Relaxed structures: P3121 BeF2(10-10) on P42/mnm MgF2(100)

3 cells of BeF2(10-10) on 5 of MgF2(100), with [1-210] along [010]; the film is strained by −0.6% and −1.0% in the plane and +0.6% along its normal. The learned potential PET-MAD placed the film on the substrate, for up to three pairs of terminations. DFT then relaxed up to 6 Å on each side of the interface, with the rest of the substrate held and the rest of the film rigid, and the same atoms of each slab alone.

The interface (45 Be, 170 F and 40 Mg atoms), relaxed in r2SCAN+rVV10:
255
Lattice="0 4.5863 0 -15.1333 0 0 0 0 51.2" pbc="T T F"
F -12.108 1.638 6.66
F -9.081 1.638 6.66
F -6.054 1.638 6.66
F -3.028 1.638 6.66
F -0.001 1.638 6.66
Mg -13.621 2.237 7.642
Mg -10.594 2.237 7.642
Mg -7.567 2.237 7.642
Mg -4.541 2.237 7.642
Mg -1.514 2.237 7.642
F -12.107 3.308 8.489
F -9.08 3.308 8.489
F -6.054 3.308 8.489
F -3.027 3.308 8.489
F 0 3.308 8.489
F -13.621 0.953 9.101
F -10.594 0.953 9.101
F -7.567 0.953 9.101
F -4.541 0.953 9.101
F -1.514 0.953 9.101
Mg -12.107 0.003 9.979
Mg -9.081 0.003 9.979
Mg -6.054 0.003 9.979
Mg -3.027 0.003 9.979
Mg -0.001 0.003 9.979
F -13.62 3.659 10.868
F -10.594 3.659 10.868
F -7.567 3.659 10.868
F -4.54 3.659 10.868
F -1.514 3.659 10.868
F -12.107 1.375 11.389
F -9.08 1.375 11.389
F -6.053 1.375 11.389
F -3.027 1.375 11.389
F 0 1.375 11.389
Mg -13.62 2.293 12.289
Mg -10.593 2.293 12.289
Mg -7.567 2.293 12.289
Mg -4.54 2.293 12.289
Mg -1.513 2.293 12.289
F -12.107 3.198 13.194
F -9.08 3.198 13.194
F -6.053 3.198 13.194
F -3.027 3.198 13.194
F 0 3.198 13.194
F -13.62 0.905 13.678
F -10.593 0.905 13.678
F -7.567 0.905 13.678
F -4.54 0.905 13.678
F -1.513 0.905 13.678
Mg -12.107 0 14.582
Mg -9.08 0 14.582
Mg -6.053 0 14.582
Mg -3.027 0 14.582
Mg 0 0 14.582
F -13.62 3.682 15.487
F -10.593 3.682 15.487
F -7.567 3.682 15.487
F -4.54 3.682 15.487
F -1.513 3.682 15.487
F -12.107 1.388 15.971
F -9.08 1.388 15.971
F -6.053 1.388 15.971
F -3.027 1.388 15.971
F 0 1.388 15.971
Mg -13.62 2.293 16.876
Mg -10.593 2.293 16.876
Mg -7.567 2.293 16.876
Mg -4.54 2.293 16.876
Mg -1.513 2.293 16.876
F -12.107 3.198 17.78
F -9.08 3.198 17.78
F -6.053 3.198 17.78
F -3.027 3.198 17.78
F 0 3.198 17.78
F -13.62 0.905 18.264
F -10.593 0.905 18.264
F -7.567 0.905 18.264
F -4.54 0.905 18.264
F -1.513 0.905 18.264
Mg -12.107 0 19.169
Mg -9.08 0 19.169
Mg -6.053 0 19.169
Mg -3.027 0 19.169
Mg 0 0 19.169
F -13.606 3.663 20.087
F -10.6 3.671 20.096
F -7.573 3.683 20.061
F -4.536 3.669 20.061
F -1.515 3.667 20.055
F -6.041 1.395 20.544
F -15.13 1.369 20.57
F -12.097 1.374 20.608
F -9.1 1.381 20.6
F -3.026 1.365 20.59
Mg -13.615 2.26 21.502
Mg -10.594 2.299 21.539
Mg -7.569 2.325 21.456
Mg -4.53 2.289 21.471
Mg -1.521 2.308 21.466
F -15.131 3.206 22.317
F -6.032 3.219 22.321
F -3.035 3.26 22.349
F -9.08 3.25 22.4
F -12.112 3.176 22.487
F -7.469 0.944 22.796
F -13.674 0.85 22.934
F -1.475 0.981 22.895
F -10.655 0.911 22.99
F -4.563 0.95 22.953
Mg -6.041 4.527 23.73
Mg -2.981 0.048 23.821
Mg -8.981 0.122 23.799
Mg -0.063 4.495 23.753
Mg -12.124 4.541 23.927
F -13.772 3.39 24.631
F -4.531 3.556 24.629
F -1.52 3.738 24.646
F -7.49 3.892 24.692
F -10.424 3.725 24.867
F -8.894 1.661 24.955
F -3.139 1.444 25.166
F -12.802 1.171 25.303
Be -13.782 2.25 25.734
Be -4.14 2.438 25.692
Be -9.653 2.64 25.801
F -0.036 1.511 25.971
F -5.429 1.608 26.071
F -10.746 1.808 26.497
F -3.634 3.265 26.893
F -8.823 3.367 26.902
F -13.505 3.022 27.032
F -6.412 4.208 27.296
F -1.315 4.312 27.251
Be -0.661 1.096 27.391
Be -5.878 1.052 27.475
F -11.409 4.191 27.607
Be -10.916 1.049 27.809
Be -7.586 3.341 27.835
Be -2.416 3.402 27.835
F -7.027 1.916 28.013
F -1.736 2.028 27.98
Be -12.483 3.225 28.173
F -14.641 1.016 28.435
F -9.578 1.07 28.545
F -4.682 1.081 28.475
F -11.95 1.853 28.614
F -8.002 3.861 29.245
F -2.96 3.952 29.181
F -13.129 3.838 29.405
Be -14.26 0.241 29.722
Be -9.136 0.199 29.727
Be -4.143 0.247 29.678
F -10.348 3.941 30.198
F -5.298 3.939 30.192
F -0.335 3.993 30.192
F -13.738 1.142 30.855
F -8.694 1.142 30.855
F -3.649 1.142 30.855
F -11.418 1.973 31.34
F -6.374 1.973 31.34
F -1.329 1.973 31.34
Be -10.891 3.404 31.537
Be -5.846 3.404 31.537
Be -0.802 3.404 31.537
Be -12.582 1.112 31.884
Be -7.537 1.112 31.884
Be -2.493 1.112 31.884
F -12.06 4.262 32.076
F -7.015 4.262 32.076
F -1.971 4.262 32.076
F -14.78 3.438 32.57
F -9.736 3.438 32.57
F -4.692 3.438 32.57
F -13.093 1.661 33.228
F -8.049 1.661 33.228
F -3.005 1.661 33.228
Be -14.256 2.555 33.72
Be -9.211 2.555 33.72
Be -4.167 2.555 33.72
F -10.365 1.648 34.212
F -5.321 1.648 34.212
F -0.277 1.648 34.212
F -13.738 3.436 34.875
F -8.694 3.436 34.875
F -3.649 3.436 34.875
F -11.418 4.266 35.36
F -6.374 4.266 35.36
F -1.329 4.266 35.36
Be -10.891 1.111 35.557
Be -5.846 1.111 35.557
Be -0.802 1.111 35.557
Be -12.582 3.405 35.904
Be -7.537 3.405 35.904
Be -2.493 3.405 35.904
F -12.06 1.969 36.096
F -7.015 1.969 36.096
F -1.971 1.969 36.096
F -14.78 1.145 36.59
F -9.736 1.145 36.59
F -4.692 1.145 36.59
F -13.093 3.955 37.249
F -8.049 3.955 37.249
F -3.005 3.955 37.249
Be -14.256 0.262 37.74
Be -9.211 0.262 37.74
Be -4.167 0.262 37.74
F -10.365 3.942 38.232
F -5.321 3.942 38.232
F -0.277 3.942 38.232
F -13.738 1.142 38.895
F -8.694 1.142 38.895
F -3.649 1.142 38.895
F -11.418 1.973 39.38
F -6.374 1.973 39.38
F -1.329 1.973 39.38
Be -10.874 3.404 39.581
Be -5.83 3.404 39.581
Be -0.786 3.404 39.581
Be -12.585 1.106 39.925
Be -7.541 1.106 39.925
Be -2.496 1.106 39.925
F -12.037 4.266 40.134
F -6.993 4.266 40.134
F -1.948 4.266 40.134
F -14.742 3.462 40.591
F -9.697 3.462 40.591
F -4.653 3.462 40.591
F -13.156 1.609 41.268
F -8.111 1.609 41.268
F -3.067 1.609 41.268
Be -14.248 2.584 41.765
Be -9.203 2.584 41.765
Be -4.159 2.584 41.765
F -10.44 1.903 42.347
F -5.396 1.903 42.347
F -0.352 1.903 42.347
F -13.565 3.468 42.858
F -8.521 3.468 42.858
F -3.477 3.468 42.858
F -11.436 0.01 43.585
F -6.391 0.01 43.585
F -1.347 0.01 43.585
Be -12.352 3.459 43.713
Be -7.307 3.459 43.713
Be -2.263 3.459 43.713
Be -10.632 1.343 43.831
Be -5.588 1.343 43.831
Be -0.543 1.343 43.831
F -11.778 2.3 44.429
F -6.734 2.3 44.429
F -1.689 2.3 44.429
F -14.421 1.224 44.528
F -9.376 1.224 44.528
F -4.332 1.224 44.528

The strained slab of P3121 BeF2(10-10) alone (45 Be and 90 F atoms), relaxed in r2SCAN+rVV10:
135
Lattice="0 4.5863 0 -15.1333 0 0 0 0 33.6" pbc="T T F"
F -13.024 1.677 7.109
F -7.978 1.679 7.108
F -2.935 1.678 7.107
Be -14.005 2.28 7.903
Be -8.959 2.281 7.902
Be -3.916 2.281 7.902
F -10.303 1.686 8.243
F -5.26 1.686 8.243
F -0.216 1.686 8.243
F -13.706 3.468 8.816
F -8.663 3.469 8.817
F -3.618 3.469 8.816
F -11.377 4.284 9.398
F -6.333 4.285 9.399
F -1.289 4.285 9.399
Be -10.899 1.146 9.557
Be -5.855 1.146 9.557
Be -0.811 1.146 9.558
Be -12.571 3.451 9.88
Be -7.527 3.45 9.88
Be -2.483 3.451 9.88
F -12.096 1.991 10.055
F -7.054 1.99 10.056
F -2.009 1.99 10.056
F -14.82 1.201 10.637
F -9.775 1.201 10.637
F -4.731 1.201 10.637
F -13.124 3.986 11.216
F -8.08 3.986 11.216
F -3.037 3.986 11.216
Be -14.276 0.284 11.754
Be -9.232 0.284 11.754
Be -4.187 0.284 11.754
F -10.373 3.954 12.259
F -5.329 3.953 12.259
F -0.284 3.953 12.259
F -13.733 1.136 12.921
F -8.689 1.136 12.921
F -3.645 1.136 12.921
F -11.414 1.967 13.406
F -6.369 1.967 13.406
F -1.325 1.967 13.406
Be -10.886 3.398 13.603
Be -5.842 3.398 13.603
Be -0.797 3.398 13.603
Be -12.577 1.106 13.95
Be -7.533 1.106 13.95
Be -2.488 1.106 13.95
F -12.055 4.256 14.142
F -7.011 4.256 14.142
F -1.966 4.256 14.142
F -14.776 3.432 14.636
F -9.732 3.432 14.636
F -4.687 3.432 14.636
F -13.089 1.655 15.295
F -8.044 1.655 15.295
F -3 1.655 15.295
Be -14.251 2.55 15.787
Be -9.207 2.55 15.787
Be -4.162 2.55 15.787
F -10.361 1.642 16.278
F -5.316 1.642 16.278
F -0.272 1.642 16.278
F -13.733 3.429 16.941
F -8.689 3.429 16.941
F -3.645 3.429 16.941
F -11.414 4.26 17.426
F -6.369 4.26 17.426
F -1.325 4.26 17.426
Be -10.886 1.105 17.623
Be -5.842 1.105 17.623
Be -0.797 1.105 17.623
Be -12.577 3.399 17.97
Be -7.533 3.399 17.97
Be -2.488 3.399 17.97
F -12.055 1.963 18.162
F -7.011 1.963 18.162
F -1.966 1.963 18.162
F -14.776 1.139 18.657
F -9.732 1.139 18.657
F -4.687 1.139 18.657
F -13.089 3.949 19.315
F -8.044 3.949 19.315
F -3 3.949 19.315
Be -14.251 0.256 19.807
Be -9.207 0.256 19.807
Be -4.162 0.256 19.807
F -10.361 3.936 20.298
F -5.316 3.936 20.298
F -0.272 3.936 20.298
F -13.733 1.136 20.962
F -8.689 1.136 20.962
F -3.645 1.136 20.962
F -11.414 1.967 21.446
F -6.369 1.967 21.446
F -1.325 1.967 21.446
Be -10.87 3.398 21.647
Be -5.825 3.398 21.647
Be -0.781 3.398 21.647
Be -12.581 1.1 21.992
Be -7.536 1.1 21.992
Be -2.492 1.1 21.992
F -12.032 4.26 22.2
F -6.988 4.26 22.2
F -1.943 4.26 22.2
F -14.737 3.455 22.657
F -9.693 3.455 22.657
F -4.648 3.455 22.657
F -13.151 1.603 23.334
F -8.107 1.603 23.334
F -3.062 1.603 23.334
Be -14.243 2.578 23.831
Be -9.199 2.578 23.831
Be -4.154 2.578 23.831
F -10.436 1.897 24.414
F -5.391 1.897 24.414
F -0.347 1.897 24.414
F -13.561 3.462 24.924
F -8.516 3.462 24.924
F -3.472 3.462 24.924
F -11.431 0.004 25.651
F -6.387 0.004 25.651
F -1.342 0.004 25.651
Be -12.347 3.453 25.779
Be -7.303 3.453 25.779
Be -2.258 3.453 25.779
Be -10.628 1.337 25.897
Be -5.583 1.337 25.897
Be -0.539 1.337 25.897
F -11.773 2.294 26.495
F -6.729 2.294 26.495
F -1.685 2.294 26.495
F -14.416 1.218 26.595
F -9.372 1.218 26.595
F -4.327 1.218 26.595

The interface (45 Be, 170 F and 40 Mg atoms), relaxed in r2SCAN+rVV10:
255
Lattice="0 4.5863 0 -15.1333 0 0 0 0 51.84" pbc="T T F"
F -12.108 1.638 6.637
F -9.081 1.638 6.637
F -6.054 1.638 6.637
F -3.028 1.638 6.637
F -0.001 1.638 6.637
Mg -13.621 2.237 7.62
Mg -10.594 2.237 7.62
Mg -7.567 2.237 7.62
Mg -4.541 2.237 7.62
Mg -1.514 2.237 7.62
F -12.107 3.308 8.466
F -9.08 3.308 8.466
F -6.054 3.308 8.466
F -3.027 3.308 8.466
F 0 3.308 8.466
F -13.621 0.953 9.079
F -10.594 0.953 9.079
F -7.567 0.953 9.079
F -4.541 0.953 9.079
F -1.514 0.953 9.079
Mg -12.107 0.003 9.957
Mg -9.081 0.003 9.957
Mg -6.054 0.003 9.957
Mg -3.027 0.003 9.957
Mg -0.001 0.003 9.957
F -13.62 3.659 10.846
F -10.594 3.659 10.846
F -7.567 3.659 10.846
F -4.54 3.659 10.846
F -1.514 3.659 10.846
F -12.107 1.375 11.367
F -9.08 1.375 11.367
F -6.053 1.375 11.367
F -3.027 1.375 11.367
F 0 1.375 11.367
Mg -13.62 2.293 12.267
Mg -10.593 2.293 12.267
Mg -7.567 2.293 12.267
Mg -4.54 2.293 12.267
Mg -1.513 2.293 12.267
F -12.107 3.198 13.172
F -9.08 3.198 13.172
F -6.053 3.198 13.172
F -3.027 3.198 13.172
F 0 3.198 13.172
F -13.62 0.905 13.655
F -10.593 0.905 13.655
F -7.567 0.905 13.655
F -4.54 0.905 13.655
F -1.513 0.905 13.655
Mg -12.107 0 14.56
Mg -9.08 0 14.56
Mg -6.053 0 14.56
Mg -3.027 0 14.56
Mg 0 0 14.56
F -13.62 3.682 15.465
F -10.593 3.682 15.465
F -7.567 3.682 15.465
F -4.54 3.682 15.465
F -1.513 3.682 15.465
F -12.107 1.388 15.949
F -9.08 1.388 15.949
F -6.053 1.388 15.949
F -3.027 1.388 15.949
F 0 1.388 15.949
Mg -13.62 2.293 16.854
Mg -10.593 2.293 16.854
Mg -7.567 2.293 16.854
Mg -4.54 2.293 16.854
Mg -1.513 2.293 16.854
F -12.107 3.198 17.758
F -9.08 3.198 17.758
F -6.053 3.198 17.758
F -3.027 3.198 17.758
F 0 3.198 17.758
F -13.62 0.905 18.242
F -10.593 0.905 18.242
F -7.567 0.905 18.242
F -4.54 0.905 18.242
F -1.513 0.905 18.242
Mg -12.107 0 19.147
Mg -9.08 0 19.147
Mg -6.053 0 19.147
Mg -3.027 0 19.147
Mg 0 0 19.147
F -4.533 3.642 19.984
F -7.584 3.664 20.025
F -1.512 3.665 20.021
F -13.591 3.652 20.05
F -10.616 3.657 20.085
F -15.131 1.341 20.59
F -12.08 1.346 20.64
F -6.067 1.346 20.569
F -9.103 1.37 20.601
F -3.017 1.365 20.556
Mg -4.532 2.276 21.398
Mg -13.601 2.264 21.463
Mg -7.589 2.349 21.465
Mg -1.545 2.355 21.454
Mg -10.583 2.284 21.555
F -15.086 3.258 22.212
F -5.992 3.289 22.166
F -3.111 3.313 22.267
F -9.124 3.289 22.365
F -12.126 3.18 22.526
F -7.538 0.998 22.854
F -1.561 1.045 22.87
F -13.627 0.915 22.97
F -4.541 1.02 22.963
F -10.564 0.955 23.123
Mg -6.063 4.559 23.587
Mg -0.115 4.585 23.581
Mg -3.039 0.002 23.824
Mg -8.902 0.01 23.919
Mg -12.118 4.571 23.913
F -7.406 3.466 24.325
F -1.53 3.554 24.302
F -4.668 3.771 24.752
F -14.141 3.663 24.858
F -10.388 3.717 24.922
F -2.748 1.018 25.445
F -12.549 0.936 25.512
F -8.118 0.971 25.503
F -5.737 1.787 25.868
F -0.37 1.772 25.922
Be -14.971 3.22 26.142
Be -5.158 3.205 26.153
F -10.493 1.686 26.446
Be -10.238 3.191 26.421
Be -6.951 0.949 26.477
Be -1.626 0.962 26.47
F -6.269 4.136 26.707
F -0.981 4.139 26.694
Be -11.756 0.858 26.813
F -3.959 3.2 27.13
F -11.333 3.989 27.148
F -8.915 3.403 27.18
F -13.909 3.249 27.26
F -2.163 1.528 27.812
F -7.318 1.551 27.852
F -12.414 1.411 28.071
Be -3.353 2.389 28.308
Be -8.42 2.506 28.36
Be -13.518 2.412 28.472
F -4.497 1.494 28.857
F -14.737 1.592 28.932
F -9.594 1.652 28.917
F -2.842 3.296 29.47
F -7.873 3.389 29.501
F -12.983 3.329 29.584
F -10.64 4.192 30.024
F -5.55 4.14 30.053
F -0.546 4.133 30.064
Be -10.117 1.043 30.233
Be -5.053 1.001 30.205
Be -0.068 0.995 30.268
Be -11.8 3.322 30.573
Be -6.746 3.309 30.563
Be -1.735 3.279 30.564
F -6.245 1.857 30.713
F -1.242 1.838 30.819
F -11.281 1.889 30.79
F -14.007 1.05 31.256
F -8.963 1.05 31.256
F -3.918 1.05 31.256
F -12.32 3.86 31.914
F -7.276 3.86 31.914
F -2.231 3.86 31.914
Be -13.483 0.167 32.406
Be -8.438 0.167 32.406
Be -3.394 0.167 32.406
F -14.636 3.846 32.898
F -9.592 3.846 32.898
F -4.548 3.846 32.898
F -12.965 1.047 33.561
F -7.92 1.047 33.561
F -2.876 1.047 33.561
F -10.645 1.877 34.045
F -5.601 1.877 34.045
F -0.556 1.877 34.045
Be -10.117 3.309 34.243
Be -5.073 3.309 34.243
Be -0.028 3.309 34.243
Be -11.808 1.017 34.59
Be -6.764 1.017 34.59
Be -1.72 1.017 34.59
F -11.287 4.167 34.782
F -6.242 4.167 34.782
F -1.198 4.167 34.782
F -14.007 3.343 35.276
F -8.963 3.343 35.276
F -3.918 3.343 35.276
F -12.32 1.566 35.934
F -7.276 1.566 35.934
F -2.231 1.566 35.934
Be -13.483 2.46 36.426
Be -8.438 2.46 36.426
Be -3.394 2.46 36.426
F -14.636 1.553 36.918
F -9.592 1.553 36.918
F -4.548 1.553 36.918
F -12.965 3.34 37.581
F -7.92 3.34 37.581
F -2.876 3.34 37.581
F -10.645 4.171 38.066
F -5.601 4.171 38.066
F -0.556 4.171 38.066
Be -10.117 1.016 38.263
Be -5.073 1.016 38.263
Be -0.028 1.016 38.263
Be -11.808 3.31 38.61
Be -6.764 3.31 38.61
Be -1.72 3.31 38.61
F -11.287 1.874 38.802
F -6.242 1.874 38.802
F -1.198 1.874 38.802
F -14.007 1.05 39.296
F -8.963 1.05 39.296
F -3.918 1.05 39.296
F -12.324 3.854 39.959
F -7.28 3.854 39.959
F -2.235 3.854 39.959
Be -13.464 0.189 40.454
Be -8.42 0.189 40.454
Be -3.376 0.189 40.454
F -14.616 3.894 41.002
F -9.571 3.894 41.002
F -4.527 3.894 41.002
F -12.916 1.105 41.572
F -7.871 1.105 41.572
F -2.827 1.105 41.572
F -10.604 1.904 42.164
F -5.56 1.904 42.164
F -0.515 1.904 42.164
Be -10.127 3.361 42.333
Be -5.082 3.361 42.333
Be -0.038 3.361 42.333
Be -11.798 1.052 42.65
Be -6.753 1.052 42.65
Be -1.709 1.052 42.65
F -11.31 4.198 42.833
F -6.266 4.198 42.833
F -1.221 4.198 42.833
F -14.03 3.375 43.392
F -8.986 3.375 43.392
F -3.941 3.375 43.392
F -12.404 1.572 43.974
F -7.36 1.572 43.974
F -2.315 1.572 43.974
Be -13.727 2.203 44.321
Be -8.683 2.203 44.321
Be -3.638 2.203 44.321
F -14.69 1.67 45.189
F -9.645 1.67 45.189
F -4.601 1.67 45.189

The strained slab of P3121 BeF2(10-10) alone (45 Be and 90 F atoms), relaxed in r2SCAN+rVV10:
135
Lattice="0 4.5863 0 -15.1333 0 0 0 0 33.6" pbc="T T F"
F -2.746 2.022 6.866
F -8.309 1.221 7.117
F -0.378 3.099 7.129
F -13.489 0.445 7.155
F -11.199 1.998 7.28
F -5.768 1.916 7.459
Be -1.544 2.104 7.661
Be -14.821 4.298 7.777
Be -12.263 0.961 7.913
Be -7.091 1.095 7.879
F -0.711 0.797 7.984
Be -10.512 3.109 8.018
Be -5.402 3.231 8.016
F -6.509 4.213 7.986
F -11.356 4.313 8.245
F -9.251 3.166 8.796
F -4.268 3.53 8.917
F -14.211 3.731 9.114
F -12.615 1.721 9.214
F -1.99 2.475 9.185
F -7.3 1.613 9.388
Be -3.314 2.72 9.879
Be -8.491 2.39 9.954
Be -13.66 2.611 9.985
F -4.236 1.543 10.392
F -9.615 1.461 10.482
F -14.715 1.644 10.513
F -12.919 3.308 11.146
F -7.967 3.34 11.066
F -2.949 3.502 11.172
F -5.673 4.326 11.489
F -0.546 4.173 11.635
Be -4.958 1.097 11.696
F -10.6 4.079 11.664
Be -10.128 0.946 11.84
Be -0.065 1.037 11.833
Be -1.748 3.339 12.139
Be -6.766 3.404 12.083
F -6.115 2.022 12.184
Be -11.799 3.247 12.19
F -1.267 1.881 12.329
F -11.309 1.795 12.367
F -14.009 1.044 12.842
F -8.965 1.044 12.842
F -3.92 1.044 12.842
F -12.322 3.854 13.5
F -7.277 3.854 13.5
F -2.233 3.854 13.5
Be -13.484 0.162 13.992
Be -8.44 0.162 13.992
Be -3.396 0.162 13.992
F -14.638 3.841 14.484
F -9.594 3.841 14.484
F -4.549 3.841 14.484
F -12.967 1.042 15.147
F -7.922 1.042 15.147
F -2.878 1.042 15.147
F -10.647 1.872 15.632
F -5.602 1.872 15.632
F -0.558 1.872 15.632
Be -10.119 3.304 15.829
Be -5.075 3.304 15.829
Be -0.03 3.304 15.829
Be -11.81 1.011 16.176
Be -6.766 1.011 16.176
Be -1.721 1.011 16.176
F -11.288 4.162 16.368
F -6.244 4.162 16.368
F -1.199 4.162 16.368
F -14.009 3.337 16.862
F -8.965 3.337 16.862
F -3.92 3.337 16.862
F -12.322 1.561 17.52
F -7.277 1.561 17.52
F -2.233 1.561 17.52
Be -13.484 2.455 18.012
Be -8.44 2.455 18.012
Be -3.396 2.455 18.012
F -14.638 1.548 18.504
F -9.594 1.548 18.504
F -4.549 1.548 18.504
F -12.967 3.335 19.167
F -7.922 3.335 19.167
F -2.878 3.335 19.167
F -10.647 4.165 19.652
F -5.602 4.165 19.652
F -0.558 4.165 19.652
Be -10.119 1.01 19.849
Be -5.075 1.01 19.849
Be -0.03 1.01 19.849
Be -11.81 3.304 20.196
Be -6.766 3.304 20.196
Be -1.721 3.304 20.196
F -11.288 1.868 20.388
F -6.244 1.868 20.388
F -1.199 1.868 20.388
F -14.009 1.044 20.882
F -8.965 1.044 20.882
F -3.92 1.044 20.882
F -12.326 3.849 21.545
F -7.282 3.849 21.545
F -2.237 3.849 21.545
Be -13.466 0.184 22.04
Be -8.422 0.184 22.04
Be -3.377 0.184 22.04
F -14.617 3.888 22.588
F -9.573 3.888 22.588
F -4.529 3.888 22.588
F -12.917 1.1 23.158
F -7.873 1.1 23.158
F -2.829 1.1 23.158
F -10.606 1.899 23.75
F -5.562 1.899 23.75
F -0.517 1.899 23.75
Be -10.128 3.355 23.919
Be -5.084 3.355 23.919
Be -0.039 3.355 23.919
Be -11.8 1.047 24.236
Be -6.755 1.047 24.236
Be -1.711 1.047 24.236
F -11.312 4.192 24.419
F -6.268 4.192 24.419
F -1.223 4.192 24.419
F -14.032 3.369 24.978
F -8.988 3.369 24.978
F -3.943 3.369 24.978
F -12.406 1.566 25.56
F -7.362 1.566 25.56
F -2.317 1.566 25.56
Be -13.729 2.198 25.907
Be -8.685 2.198 25.907
Be -3.64 2.198 25.907
F -14.691 1.664 26.775
F -9.647 1.664 26.775
F -4.602 1.664 26.775
